Relaxed surfaces of AgCd2GaS4 (I-42m)

Miller indices refer to the conventional cell with roughly a = 5.8 Å, c = 11.1 Å. A slab's termination, or an adsorbate's site, needn't be the most stable one. Unless it was free, the lattice is the bulk crystal's, which may come from another functional.

A (110) slab (3 Ag, 6 Cd, 3 Ga and 12 S atoms), relaxed in r2SCAN with the first 8 atoms held:
24
Lattice="6.8877 0 0 -1.9564 6.604 0 0 0 24.8736" pbc="T T F"
Ga 0 0 11.321
S 2.161 0.744 11.321
Ag 2.466 3.302 11.321
S 4.832 4.32 11.321
S 5.857 0.77 13.21
Cd 3.444 0 13.381
Cd -0.978 3.302 13.381
S 1.435 4.072 13.553
S 2.429 0.992 7.054
S 4.67 3.993 7.054
Ga 2.776 3.07 7.677
Ag -1.609 6.344 7.659
S 1.404 4.095 9.106
Cd 3.404 0.036 9.186
Cd 5.863 3.33 9.186
S 5.814 0.802 9.476
S 2.299 1.003 15.421
S 4.623 4.115 15.421
Ga 2.48 3.291 15.454
Ag 6.668 0.164 15.627
Cd -0.756 2.948 17.044
Cd 1.89 6.491 17.044
S 1.492 4.029 17.356
S 5.915 0.726 17.975

A (101) slab (6 Ag, 12 Cd, 6 Ga and 24 S atoms), relaxed in r2SCAN:
48
Lattice="5.8279 0 0 0 12.4817 0 0 0 29.861" pbc="T T F"
S 4.703 4.419 7.8
S 1.776 10.51 7.845
Ag 5.823 12.005 8.194
Cd 3.104 3.07 8.908
Cd 0.32 8.805 8.965
S 1.418 6.611 9.084
S 4.005 0.593 9.243
Ga 5.773 4.967 9.653
Ga 2.842 11.157 9.746
S 1.226 3.168 10.447
S 4.187 9.39 10.382
Cd 2.879 7.256 11.021
Cd 5.777 1.067 11.063
S 4.493 5.406 11.535
S 1.506 11.608 11.558
Ag 2.9 3.556 12.368
Ag 5.772 9.711 12.391
S 1.565 7.877 13.125
S 4.453 1.652 13.156
Cd 5.81 5.951 13.622
Cd 2.869 12.207 13.626
S 1.312 3.922 14.373
S 4.202 10.174 14.363
Ga 5.795 2.166 14.941
Ga 2.881 8.393 14.92
S 1.289 0.385 15.498
S 4.226 6.637 15.488
Cd 2.896 4.609 16.239
Cd 5.783 10.834 16.235
S 4.479 2.683 16.736
S 1.539 8.907 16.705
Ag 2.858 0.848 17.47
Ag 5.814 7.003 17.493
S 1.58 5.153 18.326
S 4.42 11.433 18.303
Cd 5.793 3.303 18.84
Cd 2.863 9.493 18.798
S 4.14 7.391 19.414
S 1.273 1.169 19.479
Ga 5.756 11.884 20.115
Ga 2.859 5.592 20.208
S 1.091 9.966 20.618
S 4.332 3.948 20.777
Cd 3.234 1.754 20.896
Cd 0.19 7.489 20.953
Ag 2.909 11.036 21.667
S 4.69 0.049 22.016
S 1.789 6.14 22.061

A (102) slab (6 Ag, 12 Cd, 6 Ga and 24 S atoms), relaxed in r2SCAN:
48
Lattice="5.8279 0 0 0 16.0527 0 0 0 24.7198" pbc="T T F"
S 4.458 7.939 6.965
S 4.182 12.092 7.024
S 4.198 15.737 7.35
S 4.621 3.782 7.388
Ag 3.3 5.935 7.795
Cd 3.249 9.876 7.761
Ga 3.214 13.829 7.899
Cd 3.193 1.917 8.007
Cd 5.684 7.733 9.102
Ag 5.621 11.721 9.099
Ga 5.769 3.832 9.308
S 1.315 5.651 9.345
S 1.486 13.755 9.292
Cd 5.812 15.812 9.327
S 1.244 1.914 9.496
S 1.439 9.775 9.497
S 4.447 3.733 11.2
S 4.208 7.881 11.266
Ga 2.806 9.677 11.333
S 4.13 11.568 11.26
Cd 2.859 5.726 11.369
Ag 2.91 1.685 11.486
Cd 2.803 13.725 11.525
S 4.442 15.66 11.489
Ag 5.824 7.583 13.234
S 1.528 9.661 13.231
Cd 5.717 11.596 13.195
Cd 5.773 3.542 13.351
Ga 5.72 15.644 13.387
S 1.294 1.388 13.454
S 1.533 5.535 13.52
S 1.216 13.753 13.459
S 4.158 7.354 15.224
S 4.353 15.545 15.223
S 4.229 3.618 15.374
Ga 2.855 5.436 15.412
Cd 2.898 9.509 15.393
S 4.4 11.566 15.428
Cd 2.77 1.535 15.618
Ag 2.707 13.6 15.621
Cd 0.279 7.351 16.712
Ga 0.3 11.491 16.821
Ag 0.386 3.333 16.925
Cd 0.335 15.445 16.959
S 1.707 5.486 17.332
S 1.284 9.584 17.37
S 1.268 13.229 17.696
S 1.544 1.329 17.754

A (001) slab (3 Ag, 6 Cd, 3 Ga and 12 S atoms), relaxed in r2SCAN:
24
Lattice="5.8279 0 0 0 5.8279 0 0 0 30.9564" pbc="T T F"
Cd 0 2.914 8.437
S 1.815 1.441 8.588
S 4.013 4.386 8.588
Ag 0 0 9.79
Ga 2.914 2.914 9.962
S 4.296 1.593 11.241
S 1.532 4.235 11.241
Cd 2.914 0 12.666
Cd 0 2.914 12.773
S 1.353 1.321 14.192
S 4.475 4.507 14.192
Ga 0 0 15.478
Ag 2.914 2.914 15.478
S 4.475 1.321 16.764
S 1.353 4.507 16.764
Cd 0 2.914 18.183
Cd 2.914 0 18.291
S 1.532 1.593 19.715
S 4.296 4.235 19.715
Ga 2.914 2.914 20.995
Ag 0 0 21.166
S 4.013 1.441 22.369
S 1.815 4.386 22.369
Cd 0 2.914 22.52
